Relaxed structures: Pnnm Pd2B(101) on Pm-3m CuAu3(111)

2 cells of Pd2B(101) on 2 of CuAu3(111), with [10-1] along [10-1]; the film is strained by +0.1% and −4.6% in the plane and +3.2% along its normal. The learned potential PET-MAD placed the film on the substrate, for up to three pairs of terminations. DFT then relaxed up to 6 Å on each side of the interface, with the rest of the substrate held and the rest of the film rigid, and the same atoms of each slab alone.

The interface (30 Au, 20 B, 10 Cu and 40 Pd atoms), relaxed in r2SCAN+rVV10:
100
Lattice="5.6551 0 0 0 9.7949 0 0 0 38.4" pbc="T T F"
Au 1.398 0.812 7.653
Au 4.26 0.805 7.652
Au 2.833 3.287 7.653
Au 1.433 5.702 7.652
Au 4.226 5.709 7.653
Au 0.005 8.184 7.653
Cu 0.002 3.27 7.831
Cu 2.829 8.167 7.831
Au 2.827 0.01 10.032
Cu 5.649 0.004 10.005
Au 1.422 2.447 10.031
Au 4.235 2.446 10.032
Cu 2.822 4.901 10.005
Au 5.654 4.907 10.032
Au 1.407 7.343 10.032
Au 4.25 7.344 10.031
Au 0 1.633 12.331
Cu 2.828 1.633 12.331
Au 1.414 4.081 12.331
Au 4.241 4.081 12.331
Cu 0 6.53 12.331
Au 2.828 6.53 12.331
Au 1.414 8.979 12.331
Au 4.241 8.979 12.331
Cu 2.819 8.084 14.428
Cu 0.007 3.228 14.595
Au 2.843 3.229 14.614
Au 4.188 5.792 14.648
Au 1.406 0.891 14.68
Au 4.236 0.866 14.662
Au 1.409 5.768 14.65
Au 5.653 8.162 14.731
Au 2.813 9.259 16.626
Au 5.616 4.821 16.71
Cu 0.026 0.101 16.753
Cu 2.806 4.425 16.796
Au 3.832 1.947 17.428
Au 1.038 2.451 17.423
Au 0.786 7.45 17.45
Au 3.636 6.761 17.492
Pd 1.628 5.164 18.949
Pd 4.486 9.073 18.89
Pd 1.639 0.251 18.956
Pd 4.427 4.122 19.007
B 3.521 1 19.471
B 0.687 3.406 19.465
B 3.5 5.88 19.518
B 0.678 8.312 19.498
Pd 5.315 1.722 20.246
Pd 2.491 7.586 20.249
Pd 2.465 2.659 20.258
Pd 5.302 6.634 20.258
Pd 3.334 0.243 21.507
Pd 0.495 4.155 21.514
Pd 3.317 5.147 21.537
Pd 0.499 9.054 21.521
B 5.152 0.972 22.228
B 2.317 3.429 22.231
B 5.152 5.866 22.229
B 2.327 8.333 22.229
Pd 1.334 1.7 22.919
Pd 4.159 2.697 22.913
Pd 1.329 6.606 22.92
Pd 4.162 7.597 22.917
Pd 4.984 0.251 24.209
Pd 2.171 4.154 24.212
Pd 4.984 5.149 24.209
Pd 2.171 9.051 24.212
B 1.184 0.976 24.906
B 4.011 3.422 24.906
B 1.184 5.874 24.906
B 4.011 8.319 24.906
Pd 3.036 1.7 25.604
Pd 0.195 2.695 25.598
Pd 3.036 6.597 25.604
Pd 0.195 7.593 25.598
Pd 1.041 0.248 26.893
Pd 3.868 4.147 26.896
Pd 1.041 5.146 26.893
Pd 3.868 9.045 26.896
B 2.869 0.984 27.595
B 0.04 3.41 27.594
B 2.869 5.881 27.595
B 0.04 8.307 27.594
Pd 4.718 1.673 28.264
Pd 1.888 2.72 28.259
Pd 4.718 6.57 28.264
Pd 1.888 7.617 28.259
Pd 2.723 0.225 29.589
Pd 5.552 4.168 29.588
Pd 2.723 5.122 29.589
Pd 5.552 9.066 29.588
B 4.502 0.958 30.339
B 1.677 3.429 30.334
B 4.502 5.855 30.339
B 1.677 8.326 30.334
Pd 0.733 1.657 30.763
Pd 3.563 2.734 30.765
Pd 0.733 6.554 30.763
Pd 3.563 7.632 30.765

The strained slab of Pnnm Pd2B(101) alone (20 B and 40 Pd atoms), relaxed in r2SCAN+rVV10:
60
Lattice="5.6551 0 0 0 9.7949 0 0 0 25.6" pbc="T T F"
Pd 1.626 0.29 6.928
Pd 4.452 4.118 6.927
Pd 1.625 5.188 6.925
Pd 4.453 9.017 6.929
B 3.519 0.989 7.363
B 0.689 3.423 7.365
B 3.517 5.883 7.365
B 0.69 8.319 7.363
Pd 5.311 1.722 8.112
Pd 2.482 2.687 8.112
Pd 5.31 6.619 8.111
Pd 2.482 7.584 8.112
Pd 3.307 0.281 9.432
Pd 0.481 4.129 9.433
Pd 3.307 5.179 9.433
Pd 0.481 9.025 9.432
B 5.156 0.973 10.117
B 2.329 3.434 10.118
B 5.157 5.872 10.116
B 2.329 8.333 10.117
Pd 1.325 1.708 10.811
Pd 4.155 2.701 10.807
Pd 1.326 6.606 10.811
Pd 4.155 7.6 10.806
Pd 4.977 0.255 12.105
Pd 2.164 4.157 12.108
Pd 4.977 5.152 12.105
Pd 2.164 9.055 12.108
B 1.177 0.98 12.802
B 4.003 3.426 12.802
B 1.177 5.877 12.802
B 4.003 8.323 12.802
Pd 3.029 1.703 13.5
Pd 0.188 2.699 13.494
Pd 3.029 6.601 13.5
Pd 0.188 7.596 13.494
Pd 1.034 0.252 14.789
Pd 3.861 4.151 14.793
Pd 1.034 5.149 14.789
Pd 3.861 9.048 14.793
B 2.862 0.988 15.491
B 0.032 3.414 15.49
B 2.862 5.885 15.491
B 0.032 8.311 15.49
Pd 4.71 1.677 16.16
Pd 1.881 2.723 16.155
Pd 4.71 6.574 16.16
Pd 1.881 7.621 16.155
Pd 2.716 0.228 17.485
Pd 5.545 4.172 17.484
Pd 2.716 5.126 17.485
Pd 5.545 9.069 17.484
B 4.495 0.961 18.235
B 1.67 3.432 18.231
B 4.495 5.859 18.235
B 1.67 8.33 18.231
Pd 0.725 1.661 18.659
Pd 3.555 2.738 18.661
Pd 0.725 6.558 18.659
Pd 3.555 7.635 18.661
